Relaxed structures: R-3m Sr3P2O8(0001) on F-43m AlP(110)

4 cells of Sr3P2O8(0001) on 5 of AlP(110), with [1-210] along [001]; the film is strained by +4.0% and +1.9% in the plane and −1.4% along its normal. The learned potential PET-MAD placed the film on the substrate, for up to three pairs of terminations. DFT then relaxed up to 6 Å on each side of the interface, with the rest of the substrate held and the rest of the film rigid, and the same atoms of each slab alone.

The interface (50 Al, 96 O, 74 P and 36 Sr atoms), relaxed in r2SCAN+rVV10:
256
Lattice="0 5.4636 0 -19.3167 0 0 0 0 51.84" pbc="T T F"
P -15.458 1.223 6.787
P -11.595 1.223 6.787
P -7.732 1.223 6.787
P -3.868 1.223 6.787
P -0.005 1.223 6.787
Al -17.389 2.326 7.395
Al -13.526 2.326 7.395
Al -9.663 2.326 7.395
Al -5.799 2.326 7.395
Al -1.936 2.326 7.395
Al -15.454 0.003 8.81
Al -11.591 0.003 8.81
Al -7.728 0.003 8.81
Al -3.864 0.003 8.81
Al -0.001 0.003 8.81
P -17.387 4.099 8.904
P -13.524 4.099 8.904
P -9.66 4.099 8.904
P -5.797 4.099 8.904
P -1.934 4.099 8.904
P -15.453 1.342 10.803
P -11.59 1.342 10.803
P -7.727 1.342 10.803
P -3.863 1.342 10.803
P 0 1.342 10.803
Al -17.384 2.717 10.842
Al -13.52 2.717 10.842
Al -9.657 2.717 10.842
Al -5.794 2.717 10.842
Al -1.93 2.717 10.842
Al -15.453 0 12.749
Al -11.59 0 12.749
Al -7.727 0 12.749
Al -3.863 0 12.749
Al 0 0 12.749
P -17.385 4.098 12.749
P -13.522 4.098 12.749
P -9.658 4.098 12.749
P -5.795 4.098 12.749
P -1.932 4.098 12.749
P -15.453 1.366 14.681
P -11.59 1.366 14.681
P -7.727 1.366 14.681
P -3.863 1.366 14.681
P 0 1.366 14.681
Al -17.385 2.732 14.681
Al -13.522 2.732 14.681
Al -9.658 2.732 14.681
Al -5.795 2.732 14.681
Al -1.932 2.732 14.681
Al -15.453 0 16.613
Al -11.59 0 16.613
Al -7.727 0 16.613
Al -3.863 0 16.613
Al 0 0 16.613
P -17.385 4.098 16.613
P -13.522 4.098 16.613
P -9.658 4.098 16.613
P -5.795 4.098 16.613
P -1.932 4.098 16.613
P -15.453 1.366 18.544
P -11.59 1.366 18.544
P -7.727 1.366 18.544
P -3.863 1.366 18.544
P 0 1.366 18.544
Al -17.385 2.732 18.544
Al -13.522 2.732 18.544
Al -9.658 2.732 18.544
Al -5.795 2.732 18.544
Al -1.932 2.732 18.544
Al 0.001 5.447 20.45
Al -7.728 0.005 20.493
Al -3.869 0.001 20.482
P -17.381 4.074 20.492
P -13.529 4.074 20.496
P -9.656 4.077 20.502
P -5.8 4.082 20.505
P -1.939 4.078 20.497
Al -11.595 5.449 20.455
Al -15.456 5.456 20.468
P -19.302 1.383 22.373
P -15.461 1.352 22.43
P -11.613 1.387 22.383
P -3.874 1.387 22.441
P -7.728 1.374 22.467
Al -17.371 2.749 22.487
Al -13.55 2.748 22.491
Al -9.666 2.74 22.489
Al -1.927 2.738 22.479
Al -5.807 2.776 22.512
Al -19.261 5.077 23.864
Al -11.649 5.087 23.883
Al -15.48 5.072 23.994
Al -3.836 5.135 24.029
Al -7.765 5.156 24.109
P -17.394 3.913 24.536
P -13.541 3.94 24.53
P -9.714 3.97 24.498
P -5.793 4.011 24.536
P -1.89 3.974 24.483
Sr -15.162 2.472 27.35
Sr -5.639 2.399 27.385
Sr -10.529 4.972 27.434
Sr -0.981 4.97 27.421
O -8.096 0.696 27.508
O -17.977 0.541 27.602
O -12.787 1.105 27.628
O -3.144 1.058 27.612
O -15.542 5.255 27.628
O -5.807 5.138 27.814
O -10.632 2.394 27.874
O -1.02 2.404 27.885
O -17.386 3.572 27.933
O -12.837 3.61 27.926
O -3.256 3.565 27.866
O -7.861 3.677 27.863
P -16.965 5.024 28.234
P -12.102 2.306 28.334
P -2.499 2.29 28.31
P -7.29 5.056 28.254
Sr -18.499 2.085 29.637
O -15.219 2.304 29.648
Sr -8.834 2.148 29.671
O -5.682 2.321 29.67
O -10.46 5.1 29.68
O -0.854 5.087 29.684
Sr -4.056 5.19 29.693
Sr -13.759 5.255 29.677
O -2.62 2.103 29.833
O -16.914 5.277 29.761
O -7.406 5.288 29.776
O -12.189 2.095 29.852
P -15.306 2.361 31.178
P -5.68 2.351 31.2
P -10.493 5.032 31.208
P -0.846 5.015 31.212
O -16.793 2.368 31.629
O -9.756 0.823 31.747
O -0.088 0.799 31.737
O -14.588 1.104 31.736
O -4.952 1.084 31.718
O -7.152 2.365 31.694
O -4.949 3.633 31.674
O -14.606 3.654 31.669
O -9.771 3.74 31.666
O -0.127 3.717 31.656
O -11.974 5.018 31.677
O -2.319 5.013 31.707
Sr -12.105 2.321 32.223
Sr -2.447 2.321 32.223
Sr -16.934 5.053 32.223
Sr -7.276 5.053 32.223
Sr -18.567 2.325 33.724
Sr -8.908 2.325 33.724
Sr -13.737 5.057 33.724
Sr -4.079 5.057 33.724
O -11.247 0.862 34.274
O -1.589 0.862 34.274
O -16.063 1.054 34.269
O -6.404 1.054 34.269
O -13.865 2.314 34.288
O -4.206 2.314 34.288
O -16.076 3.593 34.274
O -6.418 3.593 34.274
O -11.234 3.786 34.269
O -1.575 3.786 34.269
O -18.694 5.046 34.288
O -9.036 5.046 34.288
P -15.339 2.325 34.789
P -5.68 2.325 34.789
P -10.51 5.057 34.789
P -0.851 5.057 34.789
O -18.528 2.316 36.119
O -8.87 2.316 36.119
O -13.699 5.048 36.119
O -4.04 5.048 36.119
Sr -12.118 2.324 36.219
Sr -2.46 2.324 36.219
Sr -16.947 5.056 36.219
Sr -7.289 5.056 36.219
O -15.354 2.326 36.318
O -5.696 2.326 36.318
O -10.525 5.058 36.318
O -0.867 5.058 36.318
P -18.549 2.321 37.648
P -8.89 2.321 37.648
P -13.72 5.053 37.648
P -4.061 5.053 37.648
O -10.365 2.333 38.146
O -0.707 2.333 38.146
O -15.194 5.065 38.146
O -5.536 5.065 38.146
O -12.995 0.86 38.168
O -3.337 0.86 38.168
O -17.813 1.053 38.167
O -8.154 1.053 38.167
O -17.825 3.591 38.168
O -8.166 3.591 38.168
O -12.983 3.785 38.167
O -3.325 3.785 38.167
Sr -15.324 2.321 38.714
Sr -5.666 2.321 38.714
Sr -10.495 5.053 38.714
Sr -0.837 5.053 38.714
Sr -12.128 2.325 40.216
Sr -2.469 2.325 40.216
Sr -16.957 5.057 40.216
Sr -7.298 5.057 40.216
O -14.467 0.866 40.75
O -4.809 0.866 40.75
O -19.299 1.053 40.739
O -9.641 1.053 40.739
O -19.297 3.598 40.75
O -9.638 3.598 40.75
O -14.47 3.785 40.739
O -4.812 3.785 40.739
O -17.09 2.322 40.758
O -7.432 2.322 40.758
O -12.261 5.053 40.758
O -2.603 5.053 40.758
P -18.566 2.323 41.241
P -8.907 2.323 41.241
P -13.736 5.055 41.241
P -4.078 5.055 41.241
O -12.071 2.305 42.604
O -2.412 2.305 42.604
O -16.9 5.037 42.604
O -7.242 5.037 42.604
O -18.579 2.313 42.774
Sr -15.357 2.335 42.775
O -8.921 2.313 42.774
Sr -5.698 2.335 42.775
O -13.75 5.045 42.774
O -4.091 5.045 42.774
Sr -10.527 5.067 42.775
Sr -0.869 5.067 42.775
P -12.114 2.322 44.144
P -2.456 2.322 44.144
P -16.943 5.054 44.144
P -7.285 5.054 44.144
O -13.584 2.312 44.64
O -3.925 2.312 44.64
O -18.413 5.043 44.64
O -8.754 5.043 44.64
O -16.244 0.863 44.678
O -6.586 0.863 44.678
O -11.388 1.073 44.698
O -1.73 1.073 44.698
O -11.415 3.595 44.678
O -1.757 3.595 44.678
O -16.217 3.804 44.698
O -6.559 3.804 44.698
Sr -18.547 2.321 45.036
Sr -8.889 2.321 45.036
Sr -13.718 5.053 45.036
Sr -4.059 5.053 45.036

The strained slab of R-3m Sr3P2O8(0001) alone (96 O, 24 P and 36 Sr atoms), relaxed in r2SCAN+rVV10:
156
Lattice="0 5.4636 0 -19.3167 0 0 0 0 30.72" pbc="T T F"
Sr -15.294 2.347 6.542
Sr -5.622 2.345 6.541
Sr -10.563 5.057 6.538
Sr -0.89 5.061 6.539
O -17.833 0.697 6.818
O -8.192 0.671 6.806
O -12.762 1.051 6.849
O -3.098 1.049 6.855
O -12.912 3.564 6.916
O -3.251 3.562 6.913
O -15.495 5.197 6.933
O -5.839 5.204 6.931
O -10.659 2.438 6.96
O -0.996 2.438 6.954
O -7.813 3.646 6.969
O -17.489 3.665 6.954
P -12.128 2.336 7.44
P -2.463 2.336 7.44
P -16.958 5.038 7.426
P -7.301 5.032 7.425
Sr -18.514 2.22 8.807
Sr -8.855 2.196 8.804
O -15.312 2.323 8.806
O -5.64 2.328 8.806
Sr -13.709 5.124 8.824
O -10.519 5.107 8.802
Sr -4.051 5.118 8.823
O -0.855 5.1 8.802
O -12.198 2.28 8.975
O -2.527 2.287 8.974
O -17.01 5.141 8.964
O -7.352 5.156 8.961
P -15.329 2.339 10.339
P -5.666 2.34 10.339
P -10.509 5.046 10.335
P -0.849 5.049 10.335
O -14.594 1.072 10.845
O -4.933 1.071 10.845
O -16.805 2.338 10.821
O -7.144 2.339 10.816
O -14.606 3.619 10.828
O -4.944 3.619 10.832
O -9.782 3.757 10.792
O -0.121 3.763 10.798
O -11.981 5.045 10.83
O -2.321 5.047 10.828
O -9.763 0.838 10.857
O -0.105 0.843 10.853
Sr -12.11 2.323 11.367
Sr -2.451 2.323 11.367
Sr -16.939 5.055 11.367
Sr -7.28 5.055 11.367
Sr -18.571 2.327 12.869
Sr -8.913 2.327 12.869
Sr -13.742 5.059 12.869
Sr -4.084 5.059 12.869
O -11.252 0.864 13.419
O -1.594 0.864 13.419
O -16.067 1.056 13.414
O -6.409 1.056 13.414
O -13.869 2.316 13.432
O -4.211 2.316 13.432
O -16.081 3.595 13.419
O -6.423 3.595 13.419
O -11.238 3.788 13.414
O -1.58 3.788 13.414
O -18.698 5.048 13.432
O -9.04 5.048 13.432
P -15.344 2.327 13.934
P -5.685 2.327 13.934
P -10.514 5.059 13.934
P -0.856 5.059 13.934
O -18.533 2.318 15.264
O -8.874 2.318 15.264
O -13.703 5.05 15.264
O -4.045 5.05 15.264
Sr -12.123 2.326 15.363
Sr -2.465 2.326 15.363
Sr -16.952 5.058 15.363
Sr -7.294 5.058 15.363
O -15.359 2.328 15.463
O -5.7 2.328 15.463
O -10.53 5.06 15.463
O -0.871 5.06 15.463
P -18.553 2.323 16.792
P -8.895 2.323 16.792
P -13.724 5.055 16.792
P -4.066 5.055 16.792
O -13 0.862 17.312
O -3.342 0.862 17.312
O -17.817 1.055 17.312
O -8.159 1.055 17.312
O -10.37 2.335 17.291
O -0.711 2.335 17.291
O -17.829 3.593 17.312
O -8.171 3.593 17.312
O -12.988 3.787 17.312
O -3.33 3.787 17.312
O -15.199 5.067 17.291
O -5.54 5.067 17.291
Sr -15.329 2.323 17.859
Sr -5.671 2.323 17.859
Sr -10.5 5.055 17.859
Sr -0.842 5.055 17.859
Sr -12.132 2.327 19.36
Sr -2.474 2.327 19.36
Sr -16.962 5.059 19.36
Sr -7.303 5.059 19.36
O -14.472 0.868 19.894
O -4.814 0.868 19.894
O -19.304 1.055 19.884
O -9.646 1.055 19.884
O -17.095 2.324 19.902
O -7.437 2.324 19.902
O -19.301 3.6 19.894
O -9.643 3.6 19.894
O -14.475 3.787 19.884
O -4.816 3.787 19.884
O -12.266 5.056 19.902
O -2.607 5.056 19.902
P -18.57 2.325 20.386
P -8.912 2.325 20.386
P -13.741 5.057 20.386
P -4.083 5.057 20.386
O -12.075 2.307 21.748
O -2.417 2.307 21.748
O -16.905 5.039 21.748
O -7.246 5.039 21.748
O -18.584 2.315 21.919
Sr -15.361 2.337 21.919
O -8.925 2.315 21.919
Sr -5.703 2.337 21.919
O -13.754 5.047 21.919
O -4.096 5.047 21.919
Sr -10.532 5.069 21.919
Sr -0.874 5.069 21.919
P -12.119 2.324 23.289
P -2.46 2.324 23.289
P -16.948 5.056 23.289
P -7.29 5.056 23.289
O -16.249 0.865 23.823
O -6.591 0.865 23.823
O -11.393 1.075 23.843
O -1.734 1.075 23.843
O -13.588 2.314 23.785
O -3.93 2.314 23.785
O -11.42 3.597 23.823
O -1.762 3.597 23.823
O -16.222 3.807 23.843
O -6.564 3.807 23.843
O -18.417 5.045 23.785
O -8.759 5.045 23.785
Sr -18.552 2.323 24.181
Sr -8.893 2.323 24.181
Sr -13.722 5.055 24.181
Sr -4.064 5.055 24.181
